Relaxed structures: Li(110) on HfN(001) (rock salt structure)

The metal film is strained to fit the substrate, and the learned potential PET-MAD placed it. DFT then relaxed the substrate's upper half and the film's two nearest planes, with the rest of the film rigid.

The strained film alone (48 Li atoms), relaxed in r2SCAN+rVV10:
48
Lattice="-6.3852 6.3852 0 -9.5779 -6.3852 0 0 0 27.398" pbc="T T F"
Li -2.903 -0.897 14.515
Li -11.148 -4.653 14.632
Li -13.286 -2.488 14.599
Li -9.664 -2.055 14.595
Li -6.355 -1.462 14.621
Li -15.357 -0.392 14.576
Li -11.777 0.069 14.574
Li -8.482 0.714 14.58
Li -10.545 2.842 14.567
Li -7.109 3.34 14.566
Li -7.539 -4.221 14.671
Li -5.004 1.2 14.68
Li -11.475 -2.353 16.947
Li -4.533 -1.314 16.926
Li -8.766 2.936 16.946
Li -5.369 3.493 16.946
Li -7.504 5.61 16.938
Li -9.373 -4.529 16.963
Li -7.951 -1.921 17.002
Li -13.566 -0.236 16.953
Li -10.055 0.274 16.982
Li -6.725 0.789 16.988
Li -3.221 1.349 17.01
Li -12.193 2.377 16.971
Li -11.044 -4.807 19.396
Li -7.585 -4.275 19.396
Li -13.172 -2.678 19.396
Li -9.714 -2.146 19.396
Li -6.255 -1.614 19.396
Li -2.796 -1.082 19.396
Li -15.301 -0.55 19.396
Li -11.842 -0.018 19.396
Li -8.383 0.514 19.396
Li -4.925 1.046 19.396
Li -10.512 2.643 19.396
Li -7.053 3.175 19.396
Li -9.315 -4.541 21.852
Li -11.443 -2.412 21.852
Li -7.984 -1.88 21.852
Li -4.526 -1.348 21.852
Li -13.571 -0.284 21.852
Li -10.113 0.248 21.852
Li -6.654 0.78 21.852
Li -3.195 1.312 21.852
Li -12.241 2.377 21.852
Li -8.782 2.909 21.852
Li -5.324 3.441 21.852
Li -7.452 5.569 21.852

The substrate's slab alone (40 Hf and 40 N atoms), relaxed in r2SCAN+rVV10:
80
Lattice="-6.3852 6.3852 0 -9.5779 -6.3852 0 0 0 27.398" pbc="T T F"
N -7.981 -4.789 5.5
N -11.174 -1.597 5.5
N -7.982 -1.597 5.5
N -4.789 -1.597 5.5
N -11.174 1.596 5.5
N -7.982 1.596 5.5
N -4.789 1.596 5.5
N -1.596 1.596 5.5
N -7.982 4.788 5.5
N -4.789 4.788 5.5
Hf -9.578 -3.193 5.663
Hf -6.385 -3.193 5.663
Hf -12.77 0 5.663
Hf -9.578 0 5.663
Hf -6.385 0 5.663
Hf -3.192 0 5.663
Hf 0 0 5.663
Hf -9.578 3.192 5.663
Hf -6.385 3.192 5.663
Hf -3.193 3.192 5.663
Hf -7.982 -4.789 7.816
N -9.578 -3.193 7.816
N -6.385 -3.193 7.816
Hf -11.174 -1.596 7.816
Hf -7.982 -1.596 7.816
Hf -4.789 -1.596 7.816
N -12.771 0 7.816
N -9.578 0 7.816
N -6.385 0 7.816
N -3.193 0 7.816
N 0 0 7.816
Hf -11.174 1.596 7.816
Hf -7.982 1.596 7.816
Hf -4.789 1.596 7.816
Hf -1.596 1.596 7.816
N -9.578 3.193 7.816
N -6.385 3.193 7.816
N -3.193 3.193 7.816
Hf -7.982 4.789 7.816
Hf -4.789 4.789 7.816
Hf -9.578 -3.193 10.049
Hf -6.385 -3.193 10.049
Hf -12.771 0 10.049
Hf -9.578 0 10.049
Hf -6.385 0 10.049
Hf -3.193 0 10.049
Hf 0 0 10.049
Hf -9.578 3.192 10.049
Hf -6.385 3.192 10.049
Hf -3.193 3.192 10.049
N -7.982 -4.789 10.096
N -11.174 -1.596 10.096
N -7.982 -1.596 10.096
N -4.789 -1.596 10.096
N -11.174 1.596 10.096
N -7.982 1.596 10.096
N -4.789 1.596 10.096
N -1.596 1.596 10.096
N -7.982 4.789 10.096
N -4.789 4.789 10.096
Hf -7.981 -4.789 12.227
Hf -11.174 -1.597 12.227
Hf -7.981 -1.597 12.227
Hf -4.789 -1.597 12.227
Hf -11.174 1.596 12.227
Hf -7.981 1.596 12.227
Hf -4.789 1.596 12.227
Hf -1.596 1.596 12.227
Hf -7.981 4.789 12.227
Hf -4.789 4.788 12.227
N -9.578 -3.193 12.377
N -6.385 -3.193 12.377
N -12.77 0 12.377
N -9.578 0 12.377
N -6.385 0 12.377
N -3.192 0 12.377
N 0 0 12.377
N -9.578 3.192 12.377
N -6.385 3.192 12.377
N -3.193 3.192 12.377

The strained film alone (48 Li atoms), relaxed in r2SCAN+rVV10:
48
Lattice="-6.3852 6.3852 0 -9.5779 -6.3852 0 0 0 27.398" pbc="T T F"
Li -11.35 -4.599 14.723
Li -7.891 -4.067 14.723
Li -13.479 -2.471 14.723
Li -10.02 -1.939 14.723
Li -6.561 -1.407 14.723
Li -3.103 -0.875 14.723
Li -15.607 -0.342 14.723
Li -12.148 0.19 14.723
Li -8.69 0.722 14.723
Li -5.231 1.254 14.723
Li -10.818 2.85 14.723
Li -7.359 3.382 14.723
Li -9.619 -4.343 17.102
Li -6.16 -3.811 17.102
Li -11.747 -2.214 17.102
Li -8.288 -1.682 17.102
Li -4.83 -1.15 17.102
Li -1.371 -0.618 17.102
Li -13.875 -0.086 17.102
Li -10.417 0.446 17.102
Li -6.958 0.978 17.102
Li -3.499 1.51 17.102
Li -9.086 3.107 17.102
Li -5.628 3.639 17.102
Li -11.348 -4.603 19.549
Li -7.889 -4.071 19.549
Li -13.477 -2.475 19.549
Li -10.018 -1.943 19.549
Li -6.559 -1.411 19.549
Li -3.101 -0.879 19.549
Li -15.605 -0.347 19.549
Li -12.146 0.185 19.549
Li -8.688 0.718 19.549
Li -5.229 1.25 19.549
Li -10.816 2.846 19.549
Li -7.357 3.378 19.549
Li -9.619 -4.338 22.005
Li -6.16 -3.805 22.005
Li -11.747 -2.209 22.005
Li -8.289 -1.677 22.005
Li -4.83 -1.145 22.005
Li -1.371 -0.613 22.005
Li -13.876 -0.081 22.005
Li -10.417 0.452 22.005
Li -6.958 0.984 22.005
Li -3.5 1.516 22.005
Li -9.087 3.112 22.005
Li -5.628 3.644 22.005
